Relaxed structures from a DFT study of Bi on W's site at the 1/2⟨111⟩ edge dislocation in W (Im-3m)

They can include metastable forms and reference structures, such as a clean host or a free molecule. Learned potentials proposed many of the starting structures, and made any amorphous part.

The defect in the dipole's cell (BiW608), relaxed in PBEsol with the first 431 atoms held:
609
Lattice="39.8148 0 0 0.4843 31.2347 -2.5757 0 0 7.7272" pbc="T T T"
W 19.298 15.622 -1.289
W 0.711 15.689 -1.291
W 3.355 15.82 -1.294
W 16.659 15.759 -1.286
W 6.01 15.929 -1.294
W 14.012 15.882 -1.284
W 8.679 15.984 -1.291
W 11.351 15.967 -1.287
W 0.592 20.234 -1.29
W 3.272 20.339 -1.292
W 16.762 20.297 -1.286
W 5.967 20.417 -1.292
W 11.377 20.444 -1.288
W 14.076 20.389 -1.286
W 8.672 20.455 -1.29
W 0.388 24.712 -1.285
W 3.152 24.807 -1.289
W 16.925 24.777 -1.291
W 5.909 24.88 -1.291
W 8.663 24.918 -1.29
W 11.415 24.911 -1.289
W 14.168 24.861 -1.289
W 40.011 29.091 -1.287
W 3.028 29.21 -1.289
W 17.08 29.177 -1.29
W 5.849 29.31 -1.29
W 14.257 29.289 -1.29
W 8.653 29.368 -1.291
W 11.45 29.361 -1.29
W 5.374 9.097 -0.057
W 7.901 9.272 -0.063
W 0.574 0.068 -0.001
W 17.627 0.074 -0.002
W 3.426 0.197 -0.001
W 14.772 0.211 -0.003
W 6.273 0.311 -0.003
W 11.928 0.324 0
W 9.102 0.365 -0.002
W 26.237 4.12 -0.001
W 29.012 4.095 0
W 31.789 4.123 0.001
W 23.455 4.192 0
W 34.573 4.195 0
W 20.657 4.295 0.002
W 37.372 4.295 -0.003
W 0.37 4.408 -0.006
W 17.84 4.415 0.005
W 3.21 4.536 -0.01
W 14.991 4.553 0.006
W 6.105 4.687 -0.01
W 12.079 4.715 -0.001
W 9.093 4.819 0
W 23.569 8.638 -0.002
W 26.292 8.576 -0.002
W 29.019 8.553 -0.001
W 31.748 8.574 0.001
W 34.474 8.634 0.002
W 20.855 8.729 0.001
W 37.193 8.722 -0.002
W 18.154 8.838 0.008
W 39.901 8.827 -0.008
W 2.76 8.949 -0.023
W 15.489 8.968 0.026
W 10.375 9.293 0.041
W 29.024 13.022 -0.001
W 31.713 13.048 0.002
W 23.664 13.137 -0.005
W 26.338 13.055 -0.004
W 34.39 13.124 0.003
W 37.052 13.234 0.002
W 21.007 13.252 -0.003
W 18.364 13.384 -0.001
W 39.701 13.363 0
W 2.523 13.502 -0.004
W 15.731 13.528 0.002
W 5.157 13.643 -0.005
W 7.801 13.742 -0.004
W 13.098 13.666 0.002
W 10.452 13.753 0
W 18.472 17.949 0.001
W 39.592 17.923 -0.003
W 2.43 18.047 -0.005
W 5.097 18.148 -0.005
W 15.82 18.071 0.002
W 7.779 18.21 -0.003
W 10.468 18.217 0
W 13.151 18.166 0.002
W 39.41 22.452 0.003
W 2.308 22.552 -0.002
W 5.031 22.632 -0.004
W 15.933 22.578 -0.001
W 7.758 22.681 -0.003
W 10.486 22.687 -0.001
W 13.212 22.651 0
W 39.164 26.873 0.003
W 2.158 26.983 0
W 16.072 27.02 -0.002
W 4.952 27.076 -0.002
W 7.733 27.134 -0.003
W 10.508 27.145 -0.002
W 13.285 27.104 -0.001
W 38.972 31.217 -0.001
W 12.895 9.13 0.063
W 7.845 6.914 1.249
W 36.509 2.071 1.286
W 19.623 2.152 1.289
W 39.346 2.193 1.285
W 2.385 2.325 1.284
W 16.77 2.29 1.288
W 13.895 2.44 1.286
W 5.261 2.468 1.286
W 8.141 2.579 1.282
W 11.014 2.568 1.288
W 28.098 6.325 1.287
W 30.85 6.332 1.288
W 22.591 6.436 1.289
W 25.346 6.362 1.287
W 33.605 6.383 1.288
W 19.829 6.534 1.292
W 36.365 6.465 1.286
W 17.058 6.646 1.3
W 39.13 6.564 1.281
W 2.091 6.674 1.271
W 4.908 6.789 1.259
W 14.248 6.765 1.31
W 11.331 6.902 1.325
W 25.418 10.831 1.284
W 28.12 10.79 1.286
W 30.826 10.796 1.288
W 33.528 10.847 1.29
W 22.728 10.913 1.284
W 36.219 10.936 1.29
W 20.054 11.022 1.287
W 38.894 11.047 1.287
W 17.401 11.149 1.293
W 1.731 11.175 1.279
W 4.355 11.326 1.27
W 14.775 11.3 1.302
W 6.958 11.479 1.267
W 9.565 11.543 1.288
W 12.173 11.461 1.306
W 36.124 15.464 1.291
W 20.178 15.576 1.285
W 38.766 15.598 1.287
W 1.592 15.734 1.284
W 17.539 15.714 1.289
W 14.896 15.844 1.292
W 4.239 15.86 1.281
W 12.24 15.945 1.29
W 6.899 15.955 1.283
W 9.57 15.986 1.287
W 38.631 20.154 1.289
W 1.483 20.271 1.284
W 17.653 20.261 1.288
W 4.169 20.369 1.283
W 6.868 20.435 1.285
W 12.278 20.431 1.289
W 14.973 20.361 1.29
W 9.574 20.457 1.287
W 1.309 24.746 1.289
W 4.072 24.835 1.286
W 15.086 24.836 1.286
W 6.828 24.898 1.285
W 9.58 24.921 1.286
W 12.332 24.899 1.287
W 1.141 29.131 1.288
W 18.025 29.135 1.285
W 3.97 29.246 1.286
W 6.786 29.336 1.285
W 12.383 29.343 1.285
W 15.196 29.255 1.286
W 9.586 29.374 1.285
W 3.644 8.994 2.544
W 6.228 9.16 2.504
W 8.746 9.3 2.54
W 18.579 0.028 2.575
W 1.525 0.112 2.575
W 4.377 0.238 2.574
W 15.724 0.166 2.573
W 7.218 0.338 2.571
W 12.874 0.291 2.574
W 10.042 0.362 2.574
W 27.163 4.106 2.575
W 29.937 4.099 2.576
W 32.716 4.143 2.576
W 24.384 4.164 2.575
W 35.505 4.226 2.575
W 21.591 4.258 2.577
W 38.308 4.331 2.572
W 1.313 4.449 2.568
W 18.781 4.373 2.579
W 15.946 4.505 2.583
W 4.167 4.583 2.566
W 7.089 4.737 2.574
W 13.058 4.661 2.581
W 10.076 4.81 2.566
W 24.476 8.614 2.573
W 27.2 8.563 2.574
W 29.928 8.555 2.576
W 32.656 8.59 2.577
W 21.758 8.696 2.575
W 35.381 8.661 2.577
W 19.052 8.8 2.581
W 38.098 8.755 2.572
W 0.982 8.865 2.564
W 16.375 8.921 2.593
W 13.754 9.07 2.625
W 11.222 9.255 2.642
W 27.232 13.038 2.573
W 29.921 13.024 2.576
W 24.554 13.105 2.571
W 32.607 13.068 2.578
W 21.891 13.211 2.572
W 35.28 13.158 2.579
W 19.244 13.339 2.574
W 37.936 13.276 2.577
W 0.766 13.408 2.574
W 16.608 13.479 2.577
W 3.401 13.55 2.571
W 13.976 13.623 2.578
W 6.037 13.683 2.571
W 11.336 13.732 2.577
W 8.685 13.758 2.573
W 37.831 17.834 2.575
W 19.353 17.905 2.576
W 0.66 17.966 2.572
W 16.705 18.033 2.577
W 3.317 18.084 2.57
W 14.043 18.138 2.578
W 5.99 18.174 2.571
W 8.675 18.219 2.573
W 11.364 18.205 2.576
W 0.498 22.487 2.577
W 16.838 22.548 2.574
W 3.215 22.581 2.572
W 14.12 22.63 2.576
W 5.939 22.653 2.572
W 8.667 22.688 2.573
W 11.395 22.68 2.575
W 40.102 26.911 2.577
W 3.09 27.016 2.574
W 17.005 26.986 2.572
W 5.88 27.1 2.573
W 8.658 27.144 2.573
W 11.433 27.137 2.574
W 14.212 27.08 2.574
W 37.07 31.13 2.574
W 20.015 31.216 2.575
W 3.022 6.712 3.841
W 5.87 6.835 3.829
W 5.223 11.382 3.842
W 7.826 11.514 3.846
W 34.625 1.996 3.863
W 20.57 2.109 3.864
W 37.454 2.111 3.861
W 0.48 2.236 3.86
W 17.724 2.243 3.864
W 3.342 2.372 3.86
W 14.856 2.39 3.862
W 6.223 2.512 3.862
W 11.973 2.532 3.86
W 9.099 2.584 3.859
W 26.263 6.345 3.862
W 29.015 6.322 3.863
W 31.768 6.345 3.864
W 23.51 6.408 3.863
W 34.524 6.407 3.863
W 20.75 6.499 3.866
W 37.286 6.497 3.86
W 0.238 6.599 3.854
W 17.984 6.607 3.872
W 15.193 6.724 3.884
W 8.96 6.919 3.85
W 12.319 6.864 3.899
W 26.318 10.813 3.861
W 29.022 10.786 3.862
W 31.728 10.808 3.864
W 23.624 10.882 3.859
W 34.427 10.874 3.866
W 20.943 10.983 3.861
W 37.113 10.971 3.865
W 18.283 11.105 3.866
W 39.78 11.088 3.86
W 2.609 11.222 3.852
W 15.648 11.246 3.874
W 13.041 11.413 3.883
W 10.437 11.53 3.874
W 21.058 15.53 3.86
W 37.005 15.508 3.865
W 39.646 15.643 3.862
W 18.419 15.668 3.863
W 2.473 15.778 3.858
W 15.778 15.802 3.867
W 5.124 15.897 3.857
W 13.127 15.916 3.867
W 7.788 15.974 3.86
W 10.46 15.981 3.864
W 39.518 20.195 3.863
W 2.377 20.306 3.859
W 15.868 20.331 3.865
W 5.068 20.395 3.859
W 7.77 20.447 3.861
W 13.178 20.412 3.865
W 10.476 20.453 3.863
W 2.231 24.778 3.863
W 16.005 24.808 3.861
W 4.99 24.859 3.861
W 7.746 24.911 3.861
W 10.498 24.919 3.862
W 13.25 24.882 3.862
W 39.063 29.049 3.864
W 2.086 29.171 3.863
W 16.137 29.217 3.861
W 4.91 29.28 3.861
W 13.319 29.319 3.861
W 7.72 29.356 3.861
W 10.518 29.371 3.861
W 16.676 0.12 5.149
W 5.325 0.277 5.149
W 13.822 0.253 5.149
W 8.161 0.356 5.148
W 36.438 4.259 5.149
W 39.246 4.369 5.146
W 2.259 4.491 5.142
W 5.133 4.634 5.141
W 11.078 4.768 5.137
W 25.384 8.593 5.149
W 39.001 8.79 5.146
W 1.873 8.905 5.135
W 4.513 9.043 5.108
W 7.064 9.223 5.073
W 28.128 13.027 5.149
W 25.445 13.078 5.147
W 22.777 13.173 5.147
W 20.125 13.295 5.148
W 1.645 13.455 5.149
W 4.278 13.598 5.146
W 6.918 13.717 5.147
W 38.711 17.879 5.149
W 1.544 18.008 5.147
W 4.206 18.118 5.146
W 6.884 18.195 5.147
W 4.122 22.608 5.147
W 6.848 22.669 5.148
W 6.806 27.119 5.148
W 9.583 27.148 5.149
W 15.141 27.052 5.149
W 39.438 0.025 5.15
W 2.475 0.155 5.151
W 10.984 0.347 5.151
W 25.311 4.14 5.151
W 28.088 4.098 5.151
W 30.863 4.108 5.152
W 22.524 4.224 5.152
W 33.644 4.167 5.151
W 19.72 4.334 5.154
W 16.896 4.459 5.158
W 14.028 4.606 5.156
W 8.095 4.783 5.159
W 28.11 8.556 5.15
W 30.838 8.562 5.152
W 33.565 8.611 5.153
W 22.663 8.666 5.15
W 36.287 8.69 5.151
W 19.952 8.763 5.154
W 17.263 8.878 5.163
W 14.616 9.017 5.187
W 12.057 9.2 5.225
W 9.556 9.3 5.156
W 30.817 13.033 5.152
W 33.499 13.094 5.154
W 36.167 13.195 5.154
W 38.819 13.319 5.152
W 17.486 13.431 5.151
W 14.854 13.577 5.154
W 12.218 13.703 5.154
W 9.568 13.762 5.15
W 17.589 17.992 5.153
W 14.932 18.106 5.154
W 9.572 18.221 5.15
W 12.259 18.189 5.153
W 1.403 22.52 5.151
W 15.027 22.606 5.151
W 9.577 22.69 5.15
W 12.304 22.668 5.151
W 1.223 26.947 5.152
W 4.022 27.047 5.15
W 12.358 27.123 5.15
W 38.021 31.173 5.15
W 35.567 2.032 6.438
W 21.515 2.067 6.44
W 18.675 2.197 6.44
W 38.399 2.151 6.436
W 1.431 2.28 6.436
W 15.814 2.339 6.439
W 4.301 2.42 6.437
W 12.933 2.49 6.436
W 7.182 2.55 6.436
W 10.057 2.582 6.439
W 27.181 6.332 6.438
W 29.933 6.325 6.439
W 24.428 6.383 6.439
W 32.686 6.362 6.44
W 35.444 6.435 6.438
W 21.671 6.467 6.441
W 38.208 6.53 6.435
W 1.163 6.636 6.426
W 18.907 6.569 6.446
W 3.961 6.749 6.413
W 6.849 6.882 6.393
W 27.219 10.799 6.437
W 29.924 10.788 6.439
W 32.629 10.825 6.441
W 21.835 10.947 6.436
W 24.52 10.855 6.435
W 35.324 10.903 6.442
W 38.005 11.008 6.439
W 0.849 11.131 6.433
W 19.167 11.063 6.44
W 16.523 11.196 6.447
W 3.483 11.273 6.424
W 6.089 11.435 6.417
W 8.694 11.537 6.429
W 35.241 15.422 6.443
W 21.938 15.485 6.435
W 37.886 15.553 6.44
W 16.128 6.685 6.456
W 13.293 6.811 6.466
W 10.273 6.922 6.451
W 13.906 11.357 6.457
W 11.304 11.501 6.455
W 27.274 19.72 -1.309
W 29.895 19.698 -1.271
W 32.503 19.81 -1.268
W 24.668 19.862 -1.308
W 22.058 20.037 -1.297
W 35.112 19.971 -1.278
W 37.747 20.11 -1.285
W 19.422 20.179 -1.29
Bi 28.534 24.33 -1.27
W 25.228 24.404 -1.316
W 34.665 24.495 -1.266
W 22.456 24.555 -1.304
W 37.446 24.605 -1.279
W 19.679 24.675 -1.294
W 28.551 28.657 -1.288
W 31.444 28.718 -1.282
W 25.656 28.758 -1.292
W 34.319 28.842 -1.285
W 22.778 28.906 -1.29
W 19.919 29.048 -1.29
W 37.174 28.968 -1.285
W 31.885 24.36 -1.25
W 26.373 17.527 -0.003
W 29.026 17.475 0
W 31.678 17.526 0.004
W 34.318 17.646 0.003
W 23.736 17.657 -0.004
W 21.106 17.807 -0.001
W 36.951 17.787 0
W 29.009 21.898 0.014
W 26.484 21.996 -0.045
W 23.943 22.207 -0.03
W 34.082 22.2 0.03
W 36.726 22.335 0.011
W 21.315 22.362 -0.011
W 18.637 22.48 -0.004
W 30.607 26.48 0.014
W 24.548 26.638 -0.01
W 33.512 26.636 0.015
W 21.693 26.785 -0.007
W 36.355 26.757 0.008
W 18.873 26.913 -0.004
W 27.615 30.891 -0.002
W 30.438 30.889 0.002
W 24.777 30.987 0.002
W 33.28 30.978 -0.001
W 21.92 31.125 0.001
W 36.127 31.094 -0.001
W 31.517 22.036 0.052
W 27.467 26.532 0.067
W 25.278 1.923 1.288
W 28.078 1.872 1.289
W 30.875 1.891 1.288
W 22.46 2.026 1.288
W 33.686 1.968 1.289
W 25.468 15.322 1.281
W 28.136 15.258 1.286
W 30.809 15.268 1.29
W 33.473 15.347 1.293
W 22.816 15.436 1.282
W 28.15 19.693 1.283
W 30.762 19.73 1.305
W 25.54 19.815 1.267
W 33.366 19.871 1.304
W 22.933 19.985 1.277
W 35.987 20.02 1.295
W 20.305 20.136 1.285
W 26.201 24.359 1.268
W 32.796 24.416 1.319
W 23.385 24.514 1.276
W 35.6 24.531 1.305
W 20.602 24.637 1.276
W 38.364 24.641 1.296
W 17.842 24.745 1.285
W 26.619 28.708 1.295
W 29.514 28.65 1.295
W 32.395 28.748 1.288
W 23.736 28.856 1.287
W 35.274 28.885 1.291
W 20.87 29.003 1.286
W 38.121 29.01 1.29
W 29.934 24.264 1.371
W 27.345 21.963 2.519
W 24.812 22.15 2.537
W 27.254 17.498 2.572
W 29.912 17.481 2.577
W 24.612 17.609 2.572
W 32.559 17.563 2.578
W 35.194 17.695 2.578
W 21.983 17.759 2.573
W 29.832 21.926 2.624
W 32.357 22.093 2.621
W 22.202 22.316 2.56
W 34.955 22.25 2.596
W 19.535 22.443 2.57
W 37.617 22.374 2.584
W 28.548 26.388 2.578
W 31.582 26.538 2.585
W 25.518 26.582 2.572
W 22.641 26.741 2.569
W 34.463 26.677 2.586
W 37.296 26.797 2.582
W 19.81 26.872 2.571
W 28.556 30.873 2.576
W 31.387 30.918 2.573
W 25.721 30.953 2.579
W 34.227 31.014 2.574
W 22.873 31.077 2.578
W 26.409 19.765 3.844
W 23.806 19.93 3.848
W 27.166 24.289 3.795
W 24.319 24.467 3.84
W 26.213 1.9 3.864
W 29.008 1.87 3.864
W 31.809 1.911 3.864
W 23.399 1.99 3.864
W 26.356 15.292 3.859
W 29.027 15.254 3.863
W 31.698 15.289 3.868
W 23.698 15.394 3.857
W 34.357 15.383 3.868
W 29.019 19.685 3.866
W 31.631 19.769 3.884
W 34.238 19.922 3.876
W 21.183 20.088 3.858
W 36.865 20.066 3.868
W 18.537 20.22 3.864
W 30.907 24.322 3.896
W 33.734 24.458 3.883
W 21.524 24.596 3.852
W 36.523 24.569 3.879
W 18.762 24.711 3.858
W 39.286 24.676 3.868
W 27.588 28.665 3.858
W 30.482 28.678 3.86
W 24.704 28.797 3.865
W 33.362 28.798 3.867
W 36.224 28.926 3.867
W 21.822 28.956 3.861
W 18.971 29.093 3.861
W 25.492 17.563 5.146
W 22.858 17.706 5.148
W 28.17 21.911 5.123
W 25.654 22.087 5.103
W 23.077 22.262 5.127
W 20.426 22.405 5.144
W 17.737 22.515 5.149
W 26.491 26.513 5.141
W 29.625 26.509 5.089
W 23.59 26.693 5.141
W 20.75 26.829 5.146
W 17.937 26.95 5.148
W 28.141 17.482 5.15
W 30.795 17.499 5.153
W 33.438 17.603 5.154
W 36.072 17.74 5.153
W 20.228 17.856 5.151
W 30.688 21.957 5.196
W 33.221 22.148 5.188
W 35.839 22.293 5.166
W 38.513 22.412 5.157
W 32.554 26.588 5.166
W 35.412 26.716 5.162
W 38.234 26.836 5.156
W 26.672 30.914 5.15
W 29.497 30.878 5.154
W 32.329 30.942 5.151
W 23.823 31.032 5.153
W 35.177 31.055 5.15
W 20.968 31.17 5.152
W 27.147 1.881 6.44
W 29.941 1.878 6.44
W 32.749 1.938 6.44
W 24.341 1.953 6.44
W 27.245 15.271 6.436
W 29.918 15.256 6.441
W 32.586 15.315 6.444
W 24.582 15.356 6.433
